Relaxed structures: P-3m1 ZrS2(0001) on P63mc ZnS(10-10) [4H polytype]

4 cells of ZrS2(0001) on 1 of ZnS(10-10), with [11-20] along [1-210]; the film is strained by +3.2% and −2.5% in the plane and +0.1% along its normal. The learned potential PET-MAD placed the film on the substrate, for up to three pairs of terminations. DFT then relaxed up to 6 Å on each side of the interface, with the rest of the substrate held and the rest of the film rigid, and the same atoms of each slab alone.

The interface (56 S, 24 Zn and 16 Zr atoms), relaxed in r2SCAN+rVV10:
96
Lattice="3.7959 0 0 0 12.425 0 0 0 56" pbc="T T F"
S 3.791 0.62 7.314
Zn 3.795 2.664 7.994
S 1.896 9.954 8.446
Zn 1.893 12.233 8.375
S 1.896 3.836 8.54
Zn 1.893 6.008 9.119
Zn 3.795 9.543 9.589
S 3.792 7.029 9.697
S 1.897 0.694 10.692
Zn 1.897 2.979 10.825
S 3.795 3.869 11.835
Zn 3.795 12.41 11.844
Zn 0 6.196 11.906
S 3.795 10.081 11.868
S 1.898 6.989 12.948
Zn 1.898 9.319 12.948
S 0 0.776 14.044
Zn 0 3.107 14.044
S 1.898 3.886 15.14
Zn 1.898 6.209 15.14
S 1.898 10.098 15.14
Zn 1.898 12.422 15.14
S 0 6.989 16.236
Zn 0 9.319 16.236
S 1.898 0.776 17.331
Zn 1.898 3.107 17.331
S 0 3.886 18.427
Zn 0 6.209 18.427
S 0 10.098 18.427
Zn 0 12.422 18.427
S 1.898 6.989 19.523
Zn 1.898 9.319 19.523
S 0 0.776 20.619
Zn 0 3.107 20.619
S 1.898 3.852 21.711
Zn 1.899 6.17 21.693
S 1.899 10.094 21.741
Zn 1.898 12.422 21.69
S 0.001 6.935 22.761
Zn 0.002 9.224 22.784
S 1.9 0.808 23.921
Zn 1.901 3.268 23.991
Zn 0.002 12.254 24.603
Zn 0.003 6.02 24.952
S 0.003 3.745 25.129
S 0.003 10.054 25.051
Zn 1.902 9.032 25.88
S 1.901 6.836 25.952
S 0.008 0.402 28.226
S 1.906 3.595 28.332
S 1.906 9.652 28.359
S 0.008 6.625 28.529
Zr 0.009 2.527 29.679
Zr 1.906 11.84 29.708
Zr 1.907 5.6 29.906
Zr 0.008 8.67 29.912
S 1.906 1.489 31.122
S 0.008 10.889 31.17
S 0.008 4.515 31.283
S 1.906 7.738 31.344
S 0.015 0.507 34.22
S 1.913 3.613 34.22
S 0.015 6.72 34.22
S 1.913 9.826 34.22
Zr 0.018 2.606 35.656
Zr 1.916 5.712 35.656
Zr 0.018 8.818 35.656
Zr 1.916 11.925 35.656
S 1.913 1.594 37.091
S 0.015 4.7 37.091
S 1.913 7.806 37.091
S 0.015 10.912 37.091
S 0.015 0.507 40.082
S 1.913 3.613 40.082
S 0.015 6.72 40.082
S 1.913 9.826 40.082
Zr 0.018 2.606 41.518
Zr 1.916 5.712 41.518
Zr 0.018 8.818 41.518
Zr 1.916 11.925 41.518
S 1.913 1.594 42.953
S 0.015 4.7 42.953
S 1.913 7.806 42.953
S 0.015 10.912 42.953
S 0.013 0.604 45.877
S 1.911 3.71 45.877
S 0.013 6.816 45.877
S 1.911 9.923 45.877
Zr 0.012 2.696 47.306
Zr 1.91 5.802 47.306
Zr 0.012 8.909 47.306
Zr 1.91 12.015 47.306
S 1.908 1.692 48.738
S 0.01 4.798 48.738
S 1.908 7.905 48.738
S 0.01 11.011 48.738

The strained slab of P-3m1 ZrS2(0001) alone (32 S and 16 Zr atoms), relaxed in r2SCAN+rVV10:
48
Lattice="3.7959 0 0 0 12.425 0 0 0 33.6" pbc="T T F"
S 0.019 0.38 6.646
S 1.917 3.486 6.646
S 0.019 6.592 6.646
S 1.917 9.698 6.646
Zr 0.019 2.477 8.08
Zr 1.917 5.583 8.08
Zr 0.019 8.689 8.08
Zr 1.917 11.796 8.08
S 1.917 1.472 9.511
S 0.019 4.578 9.511
S 1.917 7.684 9.511
S 0.019 10.79 9.511
S 0.022 0.488 12.436
S 1.92 3.594 12.436
S 0.022 6.7 12.436
S 1.92 9.806 12.436
Zr 0.025 2.586 13.872
Zr 1.923 5.692 13.872
Zr 0.025 8.799 13.872
Zr 1.923 11.905 13.872
S 1.919 1.574 15.308
S 0.021 4.68 15.308
S 1.919 7.787 15.308
S 0.021 10.893 15.308
S 0.022 0.488 18.298
S 1.92 3.594 18.298
S 0.022 6.7 18.298
S 1.92 9.806 18.298
Zr 0.025 2.586 19.734
Zr 1.923 5.692 19.734
Zr 0.025 8.799 19.734
Zr 1.923 11.905 19.734
S 1.919 1.574 21.17
S 0.021 4.68 21.17
S 1.919 7.787 21.17
S 0.021 10.893 21.17
S 0.019 0.584 24.093
S 1.917 3.691 24.093
S 0.019 6.797 24.093
S 1.917 9.903 24.093
Zr 0.019 2.676 25.522
Zr 1.917 5.783 25.522
Zr 0.019 8.889 25.522
Zr 1.917 11.995 25.522
S 1.915 1.673 26.954
S 0.017 4.779 26.954
S 1.915 7.885 26.954
S 0.017 10.991 26.954
